Relaxed structures from a DFT study of interstitial H near the interface of pseudomorphic Si0.75Ge0.25 on Si(001)

They can include metastable forms and reference structures, such as a clean host or a free molecule. Learned potentials proposed many of the starting structures, and made any amorphous part.

A periodic cell (Ge60HSi420, charge +1), relaxed in HSE06:
481
Lattice="12.174 12.174 0 -12.174 12.174 0 0 0 32.9198" pbc="T T T"
Si -0.609 1.853 0.695
Ge -1.827 5.472 0.719
Si 1.83 6.682 0.71
Si -6.704 7.925 0.709
Si 5.468 7.925 0.708
Ge -3.053 9.134 0.716
Ge 9.12 9.134 0.717
Ge 0.63 10.306 0.692
Si -7.903 11.564 0.718
Si 4.27 11.563 0.717
Si -4.261 12.77 0.691
Si 7.915 12.772 0.689
Si -0.611 14.026 0.696
Si -9.136 15.204 0.712
Si 3.038 15.202 0.715
Si -5.495 16.461 0.69
Si 6.682 16.46 0.693
Ge -1.832 17.646 0.718
Si 1.83 18.855 0.712
Ge 0.63 22.48 0.694
Ge 0.014 0.025 2.09
Si -1.202 3.63 2.109
Si 2.406 4.848 2.061
Si -6.067 6.108 2.056
Si 6.106 6.109 2.055
Si -2.422 7.308 2.123
Si 1.232 8.476 2.11
Si -7.317 9.738 2.089
Si 4.857 9.737 2.089
Si -3.704 10.977 2.091
Si 8.47 10.979 2.09
Ge 0.013 12.197 2.091
Si -8.514 13.389 2.082
Si 3.661 13.387 2.083
Ge -4.864 14.617 2.084
Ge 7.311 14.616 2.086
Si -1.204 15.804 2.108
Si 2.406 17.021 2.062
Si -2.422 19.482 2.123
Si 1.232 20.65 2.112
Ge 4.249 5.496 3.439
Si -4.262 6.71 3.438
Ge 4.249 17.67 3.44
Si -4.263 18.884 3.438
Si -3.009 3.029 3.48
Si 0.605 4.275 3.463
Si -0.591 7.893 3.478
Si -9.134 9.136 3.468
Si 3.04 9.135 3.467
Si -5.505 10.352 3.464
Si 6.669 10.353 3.463
Ge -1.869 11.568 3.501
Ge 10.305 11.569 3.5
Si -10.308 12.784 3.47
Si 1.866 12.783 3.47
Si -6.705 13.97 3.463
Si 5.469 13.969 3.464
Si -3.01 15.203 3.48
Si 0.603 16.449 3.462
Si -0.592 20.066 3.479
Si 3.61 7.319 4.842
Si -4.879 8.516 4.79
Si 7.295 8.516 4.789
Si -1.199 9.707 4.83
Si -9.706 10.975 4.825
Si 2.468 10.974 4.825
Si -6.086 12.177 4.841
Si 6.089 12.176 4.841
Si 3.61 19.493 4.842
Si -1.2 21.882 4.83
Ge 1.21 2.434 4.873
Ge -3.64 4.879 4.856
Si 0.006 6.077 4.858
Si -2.455 13.419 4.898
Si 9.72 13.419 4.898
Ge 1.209 14.608 4.872
Ge -7.305 15.799 4.879
Ge 4.869 15.799 4.879
Ge -3.641 17.053 4.856
Si 0.005 18.25 4.858
Si 1.822 6.682 6.226
Ge -6.694 7.883 6.206
Ge 5.48 7.883 6.206
Ge -3.039 9.078 6.204
Ge 0.621 10.369 6.224
Si -7.913 11.618 6.202
Si 4.261 11.618 6.202
Si -4.288 12.816 6.225
Si 7.886 12.816 6.225
Si 1.822 18.856 6.226
Ge -3.039 21.252 6.204
Ge 0.621 22.543 6.224
Si -0.641 1.826 6.275
Si 3.03 3.05 6.289
Si -1.789 5.464 6.254
Si -0.641 14 6.275
Si 3.029 15.224 6.288
Si -5.466 16.426 6.266
Si 6.708 16.426 6.266
Si -1.79 17.638 6.254
Si 0 0.03 7.646
Si -1.216 3.651 7.642
Si 2.429 4.878 7.626
Si -2.452 7.246 7.62
Si 1.209 8.498 7.583
Ge -7.292 9.787 7.6
Ge 4.882 9.788 7.6
Ge -3.633 10.976 7.614
Ge 8.541 10.977 7.614
Si 0 12.203 7.646
Si -8.517 13.399 7.622
Si 3.656 13.399 7.621
Si -4.871 14.614 7.622
Si 7.303 14.614 7.622
Si -1.217 15.825 7.641
Si 2.428 17.052 7.625
Si -6.095 18.225 7.627
Si 6.079 18.225 7.626
Si -2.452 19.42 7.62
Si 1.208 20.672 7.583
Si 0.614 4.268 9.003
Si 4.261 5.444 8.99
Si -4.271 6.647 8.975
Ge -0.619 7.917 9.004
Ge 3.005 9.145 9.001
Si -5.462 10.356 9.003
Si 6.712 10.357 9.002
Si -1.797 11.576 9.026
Si 10.377 11.577 9.026
Si -10.34 12.806 8.991
Si 1.834 12.806 8.991
Si -6.697 14.03 8.982
Si 5.476 14.03 8.981
Si -3.049 15.204 8.998
Si 9.125 15.205 8.998
Si 0.613 16.441 9.002
Si 4.261 17.618 8.989
Si -4.271 18.821 8.975
Ge -0.62 20.09 9.004
Ge 3.005 21.319 9.001
Si 1.254 2.455 10.359
Si -3.69 4.844 10.353
Si 0.027 6.077 10.385
Ge 3.659 7.269 10.409
Ge -4.858 8.503 10.377
Ge 7.316 8.504 10.376
Si -1.221 9.764 10.413
Si -9.799 10.988 10.374
Si 2.374 10.988 10.374
Ge -6.055 12.203 10.378
Ge 6.117 12.203 10.377
Si -2.442 13.387 10.368
Si 9.731 13.388 10.368
Si 1.253 14.629 10.358
Si -7.308 15.819 10.383
Si 4.865 15.82 10.382
Si -3.69 17.016 10.354
Si 0.026 18.25 10.385
Ge 3.659 19.442 10.409
Si -1.222 21.938 10.412
Ge -0.583 1.798 11.745
Ge -1.857 5.512 11.733
Ge -0.583 13.971 11.745
Ge -1.856 17.684 11.734
Si 3.045 3.058 11.759
Si 1.808 6.674 11.794
Si -6.675 7.872 11.796
Si 5.5 7.874 11.795
Si -3.037 9.163 11.78
Si 9.136 9.163 11.779
Si 0.607 10.343 11.77
Ge -7.954 11.58 11.762
Ge 4.219 11.58 11.762
Si -4.221 12.804 11.789
Si 7.952 12.805 11.788
Si 3.043 15.232 11.757
Si -5.487 16.431 11.753
Si 6.685 16.432 11.751
Si 1.808 18.847 11.793
Si 0.607 22.517 11.769
Si 2.449 4.867 13.148
Si -2.479 7.34 13.14
Si 1.24 8.526 13.124
Si -8.564 13.418 13.146
Si 3.606 13.418 13.144
Si -4.852 14.63 13.126
Si 7.32 14.631 13.124
Si 2.447 17.04 13.148
Si -2.48 19.513 13.14
Si 1.239 20.7 13.122
Ge -1.219 3.662 13.174
Ge -7.294 9.713 13.183
Ge 4.879 9.713 13.183
Si -3.644 10.973 13.154
Si 8.528 10.973 13.152
Si 0.01 12.134 13.164
Ge -1.219 15.834 13.176
Si -6.078 18.238 13.156
Si 6.095 18.236 13.158
Si 0.01 24.308 13.162
Si 0.647 4.262 14.519
Si 4.265 5.484 14.523
Si -4.271 6.705 14.527
Ge -0.621 7.949 14.51
Si -1.821 11.557 14.518
Si 10.351 11.558 14.515
Si -10.347 12.749 14.515
Si 1.827 12.747 14.518
Ge -6.698 14.006 14.525
Ge 5.471 14.009 14.52
Si -3.083 15.25 14.539
Si 9.089 15.254 14.534
Si 0.648 16.431 14.521
Si 4.262 17.653 14.524
Si -4.27 18.878 14.527
Ge -0.621 20.122 14.507
Si 3.018 9.107 14.553
Si -5.441 10.36 14.551
Si 6.731 10.36 14.55
Si 3.018 21.279 14.55
Ge 1.231 2.422 15.912
Si -3.664 4.893 15.907
Ge 0.019 6.075 15.928
Si 3.658 7.297 15.905
Si -4.86 8.526 15.902
Si 7.311 8.524 15.901
Si -1.23 9.774 15.924
Si -9.742 10.944 15.896
Si 2.43 10.942 15.901
Si -6.088 12.153 15.922
Si 6.075 12.156 15.915
Ge -2.458 13.397 15.91
Ge 9.713 13.4 15.903
Ge 1.229 14.591 15.918
Si -7.298 15.864 15.914
Si 4.87 15.858 15.919
Si -3.664 17.065 15.907
Ge 0.018 18.247 15.926
Si 3.658 19.469 15.903
Si -1.232 21.948 15.919
Si -0.621 1.839 17.305
Si -1.851 5.469 17.292
Si 1.864 6.707 17.305
Si -6.691 7.919 17.261
Si 5.483 7.921 17.264
Si -3.046 9.132 17.278
Si 9.128 9.132 17.274
Si 0.605 10.36 17.275
Si -7.923 11.556 17.267
Si 4.249 11.556 17.27
Si -4.296 12.77 17.305
Si 7.867 12.78 17.29
Si -0.618 14.003 17.315
Si -9.095 15.243 17.287
Si 3.076 15.228 17.299
Si -5.477 16.452 17.278
Si 6.694 16.453 17.275
Si -1.849 17.64 17.292
Si 1.866 18.873 17.302
Si 0.605 22.537 17.267
Si -0.004 0.007 18.637
Si -6.086 6.1 18.638
Si 6.087 6.1 18.639
Si -2.435 7.308 18.642
Si 1.221 8.535 18.641
Si -7.304 9.738 18.634
Si 4.864 9.736 18.636
Si 8.491 10.954 18.628
Si -8.499 13.405 18.619
Si 3.659 13.387 18.641
Si -4.877 14.617 18.642
Si 7.292 14.62 18.639
Si -2.439 19.479 18.64
Si 1.222 20.708 18.628
Si -1.228 3.659 18.658
Si 2.446 4.876 18.657
Si -3.66 10.949 18.651
Si -0.003 12.173 18.653
Si -1.229 15.828 18.66
Si 2.445 17.044 18.659
Si 0.607 4.277 20.003
Si 4.269 5.486 20.012
Si -4.262 6.704 20.003
Si -0.606 7.918 19.999
Si 3.043 9.137 20.006
Si -5.485 10.343 20.009
Si 6.685 10.344 20.007
Si -1.831 11.561 20.008
Si 10.317 11.592 19.969
Si -10.342 12.829 19.966
Si 1.829 12.785 20.003
Si -6.694 14.004 20.01
Si 5.478 14.001 20.007
Si -3.053 15.213 20.012
Si 9.116 15.224 20.006
Si 0.609 16.436 20.007
Si 4.27 17.655 20.01
Si -4.262 18.875 20.006
Si -0.598 20.082 19.988
Si 3.041 21.302 19.995
Si -9.685 11.007 21.304
Si -1.286 21.915 21.304
Si 1.22 2.454 21.361
Si -3.658 4.877 21.366
Si 0.001 6.099 21.367
Si 3.651 7.31 21.368
Si -4.868 8.523 21.369
Si 7.297 8.52 21.369
Si -1.218 9.738 21.366
Si 2.436 10.961 21.368
Si -6.082 12.174 21.366
Si 6.085 12.174 21.366
Si -2.439 13.387 21.368
Si 9.724 13.399 21.363
Si 1.215 14.607 21.367
Si -7.302 15.831 21.368
Si 4.873 15.826 21.371
Si -3.661 17.043 21.364
Si -0.013 18.258 21.367
Si 3.667 19.486 21.369
Si 0.504 22.837 22.491
Si -0.627 1.877 22.709
Si 3.043 3.055 22.726
Si -1.832 5.496 22.722
Si 1.826 6.702 22.729
Si -6.686 7.907 22.733
Si 5.475 7.911 22.733
Si -3.043 9.135 22.73
Si 9.119 9.133 22.739
Si 0.608 10.349 22.726
Si -7.906 11.579 22.739
Si 4.263 11.559 22.729
Si -4.261 12.78 22.733
Si 7.907 12.782 22.729
Si -0.61 13.995 22.726
Si 3.051 15.191 22.724
Si -5.479 16.434 22.733
Si 6.698 16.432 22.731
Si -1.832 17.64 22.727
Si 1.855 18.788 22.704
H 0.916 21.609 23.405
Si -0.03 0.085 24.114
Si -1.227 3.682 24.092
Si 2.433 4.876 24.089
Si -6.082 6.081 24.095
Si 6.085 6.084 24.09
Si -2.437 7.312 24.091
Si 1.216 8.525 24.09
Si -7.293 9.736 24.081
Si 4.869 9.736 24.09
Si -3.651 10.957 24.093
Si 8.511 10.96 24.093
Si -0.002 12.171 24.09
Si -8.518 13.407 24.088
Si 3.656 13.376 24.094
Si -4.868 14.607 24.089
Si 7.304 14.607 24.092
Si -1.219 15.817 24.09
Si 2.45 16.994 24.107
Si -2.442 19.465 24.081
Si 1.321 20.384 24.325
Si 0.609 4.266 25.45
Si 3.042 9.131 25.45
Si 4.26 5.478 25.451
Si -4.256 6.691 25.453
Si -0.609 7.914 25.451
Si -9.063 9.127 25.513
Si -5.475 10.347 25.455
Si 6.69 10.344 25.455
Si -1.825 11.565 25.454
Si 10.334 11.562 25.454
Si -10.336 12.791 25.45
Si 1.825 12.778 25.451
Si -6.692 14.002 25.453
Si 5.48 13.993 25.451
Si -3.045 15.211 25.453
Si 9.129 15.215 25.451
Si 0.605 16.418 25.456
Si 4.272 17.638 25.456
Si -4.264 18.865 25.453
Si -0.661 20.041 25.515
Si 1.216 2.44 26.814
Si -3.653 4.863 26.815
Si -0.001 6.088 26.814
Si 3.651 7.305 26.807
Si -4.865 8.517 26.811
Si 7.305 8.518 26.811
Si -1.216 9.738 26.813
Si -9.747 10.964 26.822
Si 2.435 10.955 26.811
Si -6.089 12.173 26.811
Si 6.085 12.17 26.814
Si -2.435 13.388 26.817
Si 9.739 13.393 26.819
Si 1.218 14.598 26.819
Si -7.306 15.826 26.81
Si 4.875 15.814 26.817
Si -3.656 17.035 26.812
Si 3.678 19.446 26.846
Si -1.214 21.921 26.825
Si -0.004 18.218 26.852
Si -0.606 1.828 28.177
Si 3.046 3.045 28.173
Si -1.827 5.473 28.172
Si 1.828 6.698 28.17
Si -6.674 7.902 28.189
Si 5.477 7.908 28.166
Si -3.041 9.131 28.174
Si 9.127 9.13 28.176
Si 0.611 10.346 28.172
Si -7.912 11.567 28.176
Si 4.258 11.564 28.175
Si -4.265 12.78 28.173
Si 7.909 12.779 28.174
Si -0.609 13.996 28.18
Si 3.046 15.213 28.175
Si -5.484 16.43 28.174
Si 6.697 16.426 28.177
Si -1.843 17.628 28.194
Si 1.83 18.863 28.188
Si 0.612 22.52 28.184
Si 0.004 0.004 29.536
Si -1.217 3.652 29.541
Si 2.437 4.873 29.53
Si 6.078 6.082 29.53
Si -2.439 7.298 29.528
Si 1.222 8.523 29.532
Si -7.301 9.733 29.528
Si 4.873 9.733 29.524
Si -3.653 10.957 29.534
Si 8.521 10.958 29.537
Si 0.006 12.17 29.533
Si -8.523 13.395 29.537
Si 3.653 13.391 29.538
Si -4.876 14.603 29.535
Si 7.301 14.601 29.539
Si 2.44 17.036 29.541
Si 6.089 18.246 29.544
Si -2.44 19.472 29.532
Si 1.223 20.693 29.54
Si -1.22 15.811 29.554
Si 0.617 4.263 30.893
Si 4.256 5.479 30.9
Si -4.264 6.692 30.893
Si -0.609 7.906 30.879
Si -9.117 9.123 30.896
Si 3.055 9.123 30.891
Si -5.482 10.349 30.891
Si 6.69 10.347 30.891
Si -1.823 11.57 30.889
Si 10.351 11.571 30.891
Si -10.344 12.782 30.899
Si 1.828 12.78 30.898
Si -6.7 14 30.905
Si 5.475 13.998 30.906
Si -3.055 15.205 30.902
Si 9.127 15.21 30.896
Si 0.616 16.433 30.9
Si 4.259 17.649 30.907
Si -4.274 18.869 30.887
Si -0.611 20.078 30.884
Si -3.675 4.862 32.244
Si 0.02 6.096 32.246
Si -4.899 8.513 32.244
Si 7.274 8.514 32.244
Si -1.221 9.732 32.221
Si -9.699 10.959 32.243
Si 2.476 10.958 32.242
Si -3.68 17.038 32.239
Si -1.22 21.907 32.224
Si 1.221 2.437 32.257
Si 3.65 7.303 32.268
Si -6.088 12.169 32.261
Si 6.087 12.168 32.261
Si -2.432 13.386 32.265
Si 9.744 13.391 32.263
Si 1.221 14.606 32.26
Si -7.318 15.827 32.265
Si 4.858 15.823 32.27
Si 0.02 18.268 32.25
Si 3.651 19.475 32.272

A periodic cell (Ge60HSi420, net moment 1 μB), relaxed in HSE06:
481
Lattice="12.174 12.174 0 -12.174 12.174 0 0 0 32.9198" pbc="T T T"
Si -0.613 1.861 0.695
Si 3.037 3.037 0.714
Ge -1.833 5.478 0.715
Si 1.828 6.687 0.709
Si -6.706 7.931 0.706
Si 5.467 7.931 0.708
Ge -3.055 9.139 0.714
Ge 9.118 9.14 0.715
Ge 0.628 10.311 0.69
Si -7.904 11.57 0.716
Si 4.263 11.571 0.721
Si -4.26 12.777 0.687
Si 7.91 12.778 0.689
Si -0.612 14.033 0.692
Si 3.035 15.21 0.711
Si -5.493 16.47 0.695
Si 6.677 16.466 0.689
Ge -1.831 17.653 0.715
Si 1.828 18.862 0.709
Ge 0.629 22.486 0.692
Ge 0.011 0.03 2.089
Si -1.207 3.637 2.108
Si 2.405 4.854 2.062
Si -6.069 6.114 2.053
Si 6.107 6.117 2.058
Si -2.423 7.313 2.121
Si 1.23 8.481 2.109
Si -7.318 9.742 2.087
Si 4.854 9.743 2.089
Si -3.705 10.983 2.088
Si 8.468 10.984 2.089
Ge 0.011 12.203 2.087
Si -8.515 13.393 2.081
Si 3.655 13.395 2.083
Ge -4.864 14.622 2.084
Ge 7.307 14.623 2.084
Si -1.206 15.81 2.106
Si 2.404 17.027 2.06
Si -2.423 19.487 2.122
Si 1.23 20.656 2.109
Ge 4.248 5.5 3.439
Si -4.264 6.713 3.436
Ge 4.248 17.673 3.438
Si -4.262 18.889 3.439
Si -3.012 3.032 3.479
Si 0.602 4.279 3.462
Si -0.592 7.895 3.478
Si -9.134 9.138 3.466
Si 3.039 9.139 3.467
Si -5.505 10.356 3.461
Si 6.668 10.356 3.463
Ge -1.87 11.571 3.499
Ge 10.304 11.572 3.499
Si -10.309 12.787 3.468
Si 1.862 12.788 3.47
Si -6.705 13.972 3.462
Si 5.467 13.973 3.463
Si -3.01 15.206 3.479
Si 0.602 16.452 3.461
Si -0.592 20.07 3.478
Si 3.609 7.322 4.842
Si -4.88 8.518 4.788
Si 7.295 8.52 4.79
Si -1.2 9.71 4.829
Si -9.706 10.977 4.824
Si 2.467 10.977 4.825
Si -6.086 12.178 4.839
Si 6.087 12.179 4.84
Si 3.609 19.495 4.841
Si -1.2 21.884 4.829
Ge 1.209 2.437 4.871
Ge -3.642 4.882 4.855
Si 0.005 6.079 4.858
Si -2.455 13.421 4.897
Si 9.719 13.421 4.897
Ge 1.207 14.611 4.873
Ge -7.305 15.802 4.879
Ge 4.867 15.802 4.879
Ge -3.641 17.055 4.855
Si 0.004 18.253 4.858
Si 1.822 6.682 6.226
Ge -6.694 7.884 6.205
Ge 5.48 7.884 6.206
Ge -3.039 9.078 6.203
Ge 0.62 10.369 6.224
Si -7.912 11.618 6.2
Si 4.261 11.618 6.202
Si -4.288 12.816 6.224
Si 7.885 12.816 6.225
Si 1.822 18.856 6.226
Ge -3.038 21.253 6.204
Ge 0.621 22.543 6.224
Si -0.641 1.826 6.274
Si 3.03 3.05 6.288
Si -1.79 5.464 6.254
Si -0.642 14.001 6.276
Si 3.029 15.224 6.289
Si -5.466 16.427 6.266
Si 6.707 16.426 6.266
Si -1.789 17.638 6.255
Si 0 0.029 7.645
Si -1.216 3.651 7.642
Si 2.429 4.878 7.625
Si -2.452 7.245 7.62
Si 1.208 8.497 7.582
Ge -7.292 9.787 7.599
Ge 4.882 9.787 7.6
Ge -3.634 10.976 7.614
Ge 8.541 10.976 7.614
Si -0.001 12.203 7.646
Si -8.517 13.399 7.62
Si 3.656 13.399 7.622
Si -4.871 14.614 7.622
Si 7.303 14.614 7.622
Si -1.216 15.825 7.643
Si 2.428 17.052 7.626
Si -6.094 18.225 7.627
Si 6.079 18.224 7.626
Si -2.452 19.42 7.621
Si 1.208 20.671 7.583
Si 0.615 4.265 9.003
Si 4.262 5.442 8.991
Si -4.271 6.643 8.974
Ge -0.619 7.913 9.004
Ge 3.006 9.142 9.002
Si -5.462 10.354 9.003
Si 6.713 10.354 9.003
Si -1.797 11.574 9.026
Si 10.378 11.574 9.026
Si -10.338 12.803 8.99
Si 1.834 12.804 8.991
Si -6.697 14.028 8.981
Si 5.477 14.028 8.982
Si -3.049 15.203 8.999
Si 9.126 15.202 8.998
Si 0.614 16.439 9.004
Si 4.262 17.615 8.991
Si -4.27 18.819 8.976
Ge -0.619 20.088 9.005
Ge 3.006 21.316 9.002
Si 1.258 2.451 10.358
Si -3.689 4.84 10.354
Si 0.028 6.073 10.386
Ge 3.659 7.265 10.41
Ge -4.859 8.498 10.375
Ge 7.316 8.5 10.378
Si -1.221 9.76 10.412
Si -9.798 10.986 10.374
Si 2.375 10.985 10.374
Ge -6.056 12.2 10.378
Ge 6.119 12.2 10.378
Si -2.442 13.384 10.368
Si 9.734 13.384 10.368
Si 1.255 14.626 10.36
Si -7.307 15.817 10.383
Si 4.867 15.816 10.383
Si -3.69 17.014 10.355
Si 0.027 18.247 10.387
Ge 3.659 19.439 10.41
Si -1.22 21.935 10.414
Ge -0.578 1.79 11.743
Ge -1.854 5.505 11.735
Ge -0.582 13.966 11.746
Ge -1.855 17.68 11.736
Si 3.046 3.052 11.761
Si 1.809 6.668 11.796
Si -6.674 7.868 11.797
Si 5.5 7.868 11.798
Si -3.037 9.156 11.777
Si 9.138 9.159 11.781
Si 0.608 10.337 11.769
Ge -7.953 11.576 11.764
Ge 4.222 11.574 11.762
Si -4.221 12.8 11.789
Si 7.955 12.799 11.788
Si 3.046 15.225 11.76
Si -5.487 16.427 11.754
Si 6.689 16.426 11.753
Si 1.809 18.842 11.795
Si 0.609 22.512 11.771
Si -2.478 7.334 13.14
Si 1.241 8.52 13.125
Si -3.647 10.964 13.149
Si -8.564 13.412 13.149
Si 3.611 13.41 13.146
Si -4.852 14.625 13.127
Si 7.326 14.624 13.125
Si -2.478 19.509 13.142
Si 1.241 20.694 13.125
Ge -1.211 3.653 13.172
Si 2.45 4.861 13.152
Ge -7.294 9.708 13.185
Ge 4.881 9.708 13.185
Si 8.531 10.968 13.155
Si 0.011 12.126 13.162
Ge -1.218 15.829 13.177
Si 2.449 17.034 13.15
Si -6.078 18.231 13.16
Si 6.097 18.23 13.159
Si 0.013 24.302 13.164
Si 0.651 4.252 14.524
Si 4.265 5.473 14.529
Si -4.267 6.698 14.527
Ge -0.62 7.94 14.51
Si -1.823 11.542 14.51
Si 10.356 11.55 14.519
Si -10.345 12.741 14.52
Si 1.83 12.737 14.515
Ge -6.697 14 14.528
Ge 5.48 13.997 14.523
Si -3.083 15.243 14.539
Si 9.1 15.24 14.532
Si 0.65 16.424 14.523
Si 4.266 17.646 14.526
Si -4.268 18.872 14.528
Ge -0.619 20.115 14.511
Si 3.02 9.099 14.554
Si -5.441 10.354 14.552
Si 6.735 10.353 14.553
Si 3.019 21.273 14.554
Ge 1.232 2.411 15.921
Si -3.65 4.881 15.896
Ge 0.022 6.067 15.93
Si 3.661 7.289 15.908
Si -4.859 8.519 15.902
Si 7.316 8.518 15.905
Si -1.23 9.765 15.923
Si -9.742 10.936 15.902
Si 2.433 10.935 15.901
Si -6.091 12.146 15.925
Si 6.087 12.146 15.924
Ge -2.464 13.378 15.898
Ge 9.721 13.39 15.91
Ge 1.231 14.58 15.914
Si 4.877 15.848 15.916
Si -7.301 15.852 15.924
Si -3.662 17.059 15.908
Ge 0.02 18.239 15.928
Si 3.661 19.461 15.905
Si -1.227 21.941 15.925
Si -0.616 1.824 17.318
Si -1.847 5.461 17.294
Si 1.867 6.696 17.308
Si -6.688 7.912 17.262
Si 5.486 7.914 17.266
Si -3.045 9.125 17.278
Si 0.608 10.349 17.274
Si -7.924 11.549 17.273
Si 4.253 11.548 17.27
Si -4.297 12.763 17.306
Si 7.883 12.761 17.304
Si -0.623 13.976 17.294
Si -9.096 15.223 17.303
Si 3.081 15.216 17.292
Si -5.476 16.445 17.28
Si 6.715 16.432 17.258
Si -1.848 17.63 17.293
Si 1.868 18.866 17.304
Si -3.041 21.297 17.28
Si 0.607 22.528 17.278
Si -6.06 6.079 18.61
Si 6.09 6.093 18.643
Si -2.433 7.302 18.643
Si 1.225 8.525 18.641
Si -7.307 9.729 18.638
Si 4.87 9.73 18.638
Si -0.002 12.161 18.649
Si -8.513 13.381 18.645
Si 3.664 13.379 18.641
Si -4.878 14.611 18.644
Si 7.302 14.608 18.639
Si -1.238 15.794 18.631
Si -2.431 19.473 18.644
Si 1.225 20.698 18.637
Si -1.225 3.65 18.662
Si 2.447 4.865 18.662
Si -3.662 10.941 18.652
Si 8.518 10.941 18.653
Si 2.449 17.03 18.65
Si 0.001 24.341 18.658
Si 0.609 4.264 20.011
Si 4.272 5.479 20.015
Si -4.261 6.697 20.002
Si -0.604 7.911 20
Si 3.047 9.128 20.006
Si -5.488 10.339 20.01
Si 6.693 10.336 20.008
Si -1.831 11.555 20.006
Si 10.346 11.557 20.012
Si -10.345 12.784 20.009
Si 1.831 12.772 20
Si -6.696 13.997 20.012
Si 5.486 13.989 20.006
Si -3.052 15.207 20.01
Si 9.122 15.211 20.012
Si 0.6 16.392 19.968
Si 4.303 17.626 19.972
Si -4.257 18.871 20.007
Si -0.599 20.086 19.999
Si 3.039 21.306 20.006
Si -0.034 18.204 21.3
Si 3.715 19.456 21.302
Si 1.216 2.439 21.37
Si -3.655 4.87 21.365
Si 0.001 6.091 21.369
Si 3.654 7.303 21.37
Si -4.875 8.518 21.371
Si 7.303 8.516 21.373
Si -1.219 9.733 21.366
Si -9.732 10.96 21.373
Si 2.439 10.951 21.366
Si -6.086 12.171 21.369
Si 6.093 12.164 21.367
Si -2.439 13.382 21.367
Si 9.736 13.389 21.372
Si 1.218 14.594 21.36
Si -7.301 15.825 21.372
Si 4.879 15.814 21.365
Si -3.652 17.041 21.367
Si -1.221 21.904 21.372
Si 1.94 18.529 22.472
Si -0.623 1.866 22.73
Si 3.042 3.05 22.73
Si -1.833 5.495 22.726
Si 1.826 6.699 22.73
Si -6.698 7.91 22.736
Si 5.481 7.902 22.733
Si -3.049 9.135 22.728
Si 9.127 9.133 22.734
Si 0.608 10.346 22.725
Si 4.271 11.54 22.725
Si -7.913 11.576 22.733
Si -4.262 12.779 22.732
Si 7.913 12.779 22.732
Si -0.609 13.992 22.722
Si 3.06 15.164 22.717
Si -5.475 16.431 22.732
Si 6.698 16.43 22.728
Si -1.824 17.648 22.73
Si 0.578 22.613 22.721
H 1.523 19.785 23.412
Si -0.02 0.057 24.1
Si -1.228 3.681 24.093
Si 2.433 4.875 24.091
Si -2.44 7.314 24.089
Si 1.216 8.525 24.09
Si -7.308 9.747 24.086
Si 4.875 9.725 24.091
Si -3.655 10.958 24.093
Si 8.52 10.959 24.098
Si -0.001 12.171 24.087
Si -8.524 13.402 24.094
Si 3.664 13.354 24.086
Si -4.868 14.606 24.09
Si 7.305 14.606 24.09
Si -1.218 15.819 24.084
Si 2.463 16.955 24.095
Si -6.085 18.255 24.093
Si 6.088 18.257 24.088
Si -2.435 19.48 24.086
Si 1.1 21.047 24.35
Si -0.612 7.919 25.45
Si 3.042 9.134 25.449
Si 1.825 12.783 25.446
Si 5.477 13.998 25.447
Si -3.043 15.217 25.45
Si 0.602 16.439 25.445
Si 4.262 17.657 25.445
Si -3.048 3.05 25.452
Si 0.605 4.273 25.452
Si 4.26 5.481 25.451
Si -4.263 6.699 25.45
Si -9.096 9.195 25.517
Si 6.694 10.348 25.454
Si -5.483 10.352 25.453
Si -1.827 11.568 25.452
Si 10.34 11.579 25.459
Si -10.351 12.802 25.456
Si -6.697 14.005 25.451
Si -4.259 18.871 25.452
Si -0.674 20.114 25.518
Si 1.216 2.452 26.816
Si -3.66 4.872 26.812
Si -0.005 6.096 26.814
Si 3.649 7.308 26.808
Si -4.873 8.525 26.809
Si 7.305 8.525 26.814
Si -1.22 9.744 26.812
Si 2.433 10.961 26.809
Si -6.091 12.18 26.814
Si 6.083 12.176 26.812
Si -2.434 13.395 26.814
Si 9.732 13.403 26.82
Si 1.217 14.614 26.807
Si -7.305 15.83 26.811
Si 4.866 15.828 26.805
Si -3.653 17.043 26.81
Si 0.003 18.265 26.814
Si 3.644 19.481 26.808
Si -9.731 11.007 26.851
Si -1.251 21.945 26.854
Si -0.61 1.837 28.177
Si 3.045 3.056 28.176
Si -1.832 5.479 28.171
Si 1.824 6.705 28.171
Si -6.701 7.917 28.165
Si 5.476 7.914 28.166
Si -3.048 9.137 28.171
Si 9.103 9.152 28.203
Si 0.609 10.353 28.169
Si -7.906 11.601 28.203
Si 4.256 11.571 28.172
Si -4.265 12.788 28.171
Si 7.903 12.79 28.176
Si -0.607 14.009 28.172
Si 3.043 15.225 28.167
Si -5.481 16.437 28.172
Si 6.687 16.438 28.171
Si -1.829 17.655 28.171
Si 1.824 18.881 28.174
Si 0.607 22.536 28.18
Si 0.001 0.013 29.539
Si -1.221 3.66 29.541
Si 2.435 4.882 29.532
Si 6.077 6.089 29.529
Si -2.444 7.306 29.526
Si 1.219 8.531 29.531
Si -7.304 9.744 29.525
Si 4.869 9.74 29.524
Si -3.655 10.964 29.532
Si 0.004 12.18 29.528
Si 3.649 13.4 29.532
Si -4.876 14.611 29.535
Si 7.292 14.613 29.536
Si -1.218 15.833 29.538
Si 2.435 17.051 29.528
Si 6.074 18.264 29.528
Si -2.444 19.482 29.529
Si 1.218 20.709 29.535
Si 8.502 10.977 29.555
Si -8.518 13.421 29.556
Si 0.614 4.271 30.893
Si 4.255 5.487 30.901
Si -4.275 6.701 30.883
Si -0.613 7.912 30.877
Si -9.121 9.132 30.891
Si 3.052 9.13 30.89
Si -5.484 10.355 30.889
Si 6.677 10.359 30.901
Si -1.824 11.578 30.884
Si 10.347 11.582 30.893
Si -10.347 12.794 30.901
Si 1.826 12.788 30.894
Si -6.695 14.018 30.915
Si 5.469 14.007 30.904
Si -3.05 15.219 30.892
Si 9.121 15.219 30.893
Si 0.615 16.444 30.892
Si 4.253 17.66 30.899
Si -4.274 18.875 30.885
Si -0.613 20.088 30.88
Si -3.683 4.872 32.237
Si 0.017 6.103 32.245
Si -4.902 8.52 32.242
Si 7.271 8.52 32.243
Si -1.223 9.74 32.218
Si -9.7 10.967 32.242
Si 2.473 10.966 32.24
Si -3.681 17.045 32.238
Si 0.018 18.277 32.245
Si -1.223 21.915 32.221
Si 1.218 2.446 32.259
Si 3.648 7.31 32.268
Si -6.089 12.177 32.26
Si 6.076 12.18 32.267
Si -2.432 13.397 32.258
Si 9.739 13.4 32.263
Si 1.218 14.616 32.254
Si -7.316 15.84 32.273
Si 4.852 15.833 32.264
Si 3.647 19.484 32.267
